Relaxed structures from a DFT study of As on Ge's site next to interstitial H in Ge (Fd-3m); at the measured lattice

They can include metastable forms, forms that only their symmetry keeps from distorting, and reference structures, such as a clean host or a free molecule. Many lattices were held, and may come from another functional. Learned potentials proposed many of the starting structures, and made any amorphous part.

A supercell with the defect (1 As, 215 Ge and 1 H atoms), relaxed in r2SCAN:
217
Lattice="-16.9712 0.0001 0 -0.0001 16.9732 0 0 0 -16.9735" pbc="T T T"
Ge -16.265 0.709 -16.267
Ge -10.606 0.707 -16.268
Ge -4.935 0.69 -16.266
Ge -13.43 3.535 -16.26
Ge -7.743 3.496 -16.263
Ge -2.112 3.544 -16.263
Ge -10.545 6.302 -16.339
Ge -16.258 6.386 -16.27
Ge -4.952 6.361 -16.267
Ge -7.776 9.187 -16.26
Ge -2.129 9.195 -16.267
Ge -16.273 12.029 -16.286
Ge -10.63 12.014 -16.269
Ge -4.954 12.022 -16.267
Ge -7.788 14.84 -16.264
Ge -2.115 14.843 -16.27
Ge -13.438 14.857 -16.268
As -13.356 9.109 -16.181
Ge -6.337 2.097 -14.85
Ge -14.869 4.944 -14.862
Ge -9.156 4.913 -14.877
Ge -3.536 4.95 -14.852
Ge -0.715 7.781 -14.853
Ge -14.848 10.607 -14.904
Ge -9.184 10.627 -14.862
Ge -3.539 10.61 -14.852
Ge -12.021 13.447 -14.854
Ge -0.703 13.434 -14.853
Ge -14.851 16.27 -14.853
Ge -9.191 16.267 -14.853
Ge -3.523 16.255 -14.853
Ge -12.013 2.119 -14.847
Ge -0.709 2.117 -14.849
Ge -6.36 7.773 -14.845
Ge -6.358 13.442 -14.85
Ge -11.59 7.353 -14.426
H -10.659 6.431 -13.505
Ge -16.259 9.197 -13.458
Ge -13.44 12.016 -13.46
Ge -13.438 0.708 -13.436
Ge -7.776 0.704 -13.434
Ge -2.124 0.703 -13.435
Ge -16.27 3.527 -13.433
Ge -10.611 3.543 -13.437
Ge -4.948 3.532 -13.434
Ge -13.509 6.307 -13.379
Ge -7.788 6.366 -13.438
Ge -2.126 6.362 -13.435
Ge -4.952 9.195 -13.434
Ge -10.545 9.266 -13.375
Ge -7.771 12.029 -13.434
Ge -2.126 12.025 -13.44
Ge -16.267 14.853 -13.44
Ge -10.606 14.855 -13.435
Ge -4.947 14.854 -13.435
Ge -14.849 2.118 -12.015
Ge -9.196 2.124 -12.028
Ge -3.532 2.121 -12.02
Ge -12.05 4.914 -11.986
Ge -6.365 4.955 -12.028
Ge -0.708 4.95 -12.023
Ge -14.869 7.79 -12.016
Ge -9.156 7.805 -11.985
Ge -3.536 7.78 -12.022
Ge -12.031 10.63 -12.017
Ge -6.362 10.609 -12.015
Ge -0.7 10.614 -12.037
Ge -14.854 13.429 -12.038
Ge -9.191 13.439 -12.023
Ge -3.534 13.44 -12.022
Ge -12.021 16.268 -12.023
Ge -6.363 16.265 -12.021
Ge -0.709 16.264 -12.023
Ge -16.266 0.7 -10.608
Ge -10.605 0.703 -10.604
Ge -4.951 0.707 -10.606
Ge -13.437 3.5 -10.572
Ge -7.783 3.538 -10.611
Ge -2.118 3.532 -10.604
Ge -16.271 6.361 -10.599
Ge -10.611 6.365 -10.615
Ge -4.948 6.361 -10.604
Ge -13.43 9.188 -10.607
Ge -7.743 9.191 -10.568
Ge -2.112 9.19 -10.616
Ge -16.264 12.02 -10.612
Ge -10.606 12.029 -10.6
Ge -4.946 12.023 -10.609
Ge -13.434 14.84 -10.618
Ge -7.775 14.847 -10.604
Ge -2.122 14.851 -10.607
Ge -12.019 2.099 -9.171
Ge -6.366 2.125 -9.197
Ge -0.702 2.119 -9.192
Ge -14.85 4.943 -9.19
Ge -3.532 4.947 -9.194
Ge -9.197 4.956 -9.196
Ge -12.013 7.775 -9.191
Ge -6.338 7.778 -9.169
Ge -0.709 7.777 -9.19
Ge -14.847 10.607 -9.2
Ge -9.184 10.61 -9.191
Ge -3.53 10.606 -9.2
Ge -12.019 13.442 -9.19
Ge -6.36 13.434 -9.192
Ge -0.705 13.437 -9.197
Ge -14.846 16.26 -9.2
Ge -9.189 16.264 -9.194
Ge -3.535 16.267 -9.194
Ge -13.436 0.692 -7.765
Ge -7.778 0.707 -7.78
Ge -2.123 0.707 -7.779
Ge -16.267 3.535 -7.772
Ge -10.605 3.532 -7.776
Ge -4.951 3.534 -7.779
Ge -13.438 6.363 -7.78
Ge -7.777 6.362 -7.776
Ge -2.124 6.362 -7.775
Ge -16.265 9.194 -7.782
Ge -10.606 9.196 -7.779
Ge -4.936 9.194 -7.763
Ge -13.438 12.023 -7.782
Ge -7.781 12.025 -7.774
Ge -2.124 12.023 -7.783
Ge -16.265 14.852 -7.783
Ge -10.607 14.853 -7.775
Ge -4.951 14.851 -7.779
Ge -14.846 2.127 -6.359
Ge -9.188 2.121 -6.363
Ge -3.535 2.122 -6.366
Ge -6.363 4.948 -6.364
Ge -12.021 4.951 -6.367
Ge -0.709 4.95 -6.363
Ge -14.851 7.78 -6.369
Ge -9.191 7.781 -6.366
Ge -3.522 7.781 -6.354
Ge -12.021 10.612 -6.369
Ge -6.37 10.607 -6.36
Ge -0.71 10.61 -6.372
Ge -14.85 13.441 -6.371
Ge -9.191 13.44 -6.363
Ge -3.537 13.438 -6.367
Ge -12.021 16.255 -6.354
Ge -6.363 16.267 -6.366
Ge -0.706 16.269 -6.368
Ge -16.265 0.71 -4.951
Ge -10.607 0.703 -4.952
Ge -4.951 0.707 -4.951
Ge -16.267 6.367 -4.952
Ge -10.606 6.362 -4.954
Ge -4.947 6.362 -4.953
Ge -13.438 9.196 -4.956
Ge -16.273 12.029 -4.961
Ge -10.611 12.024 -4.952
Ge -4.956 12.023 -4.952
Ge -7.779 14.851 -4.95
Ge -2.125 14.854 -4.953
Ge -13.434 3.545 -4.939
Ge -7.775 3.532 -4.946
Ge -2.122 3.535 -4.95
Ge -7.788 9.191 -4.939
Ge -2.115 9.197 -4.942
Ge -13.44 14.844 -4.943
Ge -14.857 10.616 -3.553
Ge -12.019 2.118 -3.541
Ge -6.36 2.12 -3.533
Ge -0.705 2.125 -3.536
Ge -14.854 4.966 -3.528
Ge -9.191 4.95 -3.538
Ge -3.534 4.95 -3.539
Ge -12.021 7.782 -3.546
Ge -6.358 7.777 -3.541
Ge -0.703 7.78 -3.533
Ge -9.206 10.612 -3.528
Ge -3.541 10.61 -3.54
Ge -12.021 13.435 -3.534
Ge -6.367 13.437 -3.536
Ge -0.711 13.442 -3.541
Ge -14.85 16.272 -3.54
Ge -9.191 16.264 -3.539
Ge -3.537 16.268 -3.537
Ge -13.438 0.71 -2.122
Ge -7.781 0.701 -2.124
Ge -2.124 0.711 -2.122
Ge -16.264 3.54 -2.119
Ge -10.606 3.528 -2.128
Ge -4.946 3.536 -2.122
Ge -13.44 6.388 -2.115
Ge -7.771 6.362 -2.128
Ge -2.126 6.367 -2.124
Ge -16.273 9.214 -2.128
Ge -10.63 9.196 -2.113
Ge -4.954 9.194 -2.121
Ge -13.456 12.03 -2.129
Ge -7.784 12.021 -2.12
Ge -2.134 12.03 -2.129
Ge -16.273 14.862 -2.129
Ge -10.611 14.853 -2.123
Ge -4.956 14.853 -2.122
Ge -14.847 2.128 -0.706
Ge -9.184 2.119 -0.709
Ge -3.529 2.128 -0.705
Ge -12.031 4.945 -0.729
Ge -6.362 4.943 -0.708
Ge -0.7 4.965 -0.713
Ge -14.848 7.832 -0.706
Ge -9.184 7.789 -0.726
Ge -3.539 7.78 -0.709
Ge -12.074 10.605 -0.704
Ge -6.369 10.607 -0.706
Ge -0.724 10.616 -0.715
Ge -9.206 13.429 -0.711
Ge -3.541 13.441 -0.709
Ge -14.857 13.454 -0.715
Ge -12.021 16.27 -0.71
Ge -6.37 16.261 -0.706
Ge -0.709 16.272 -0.709
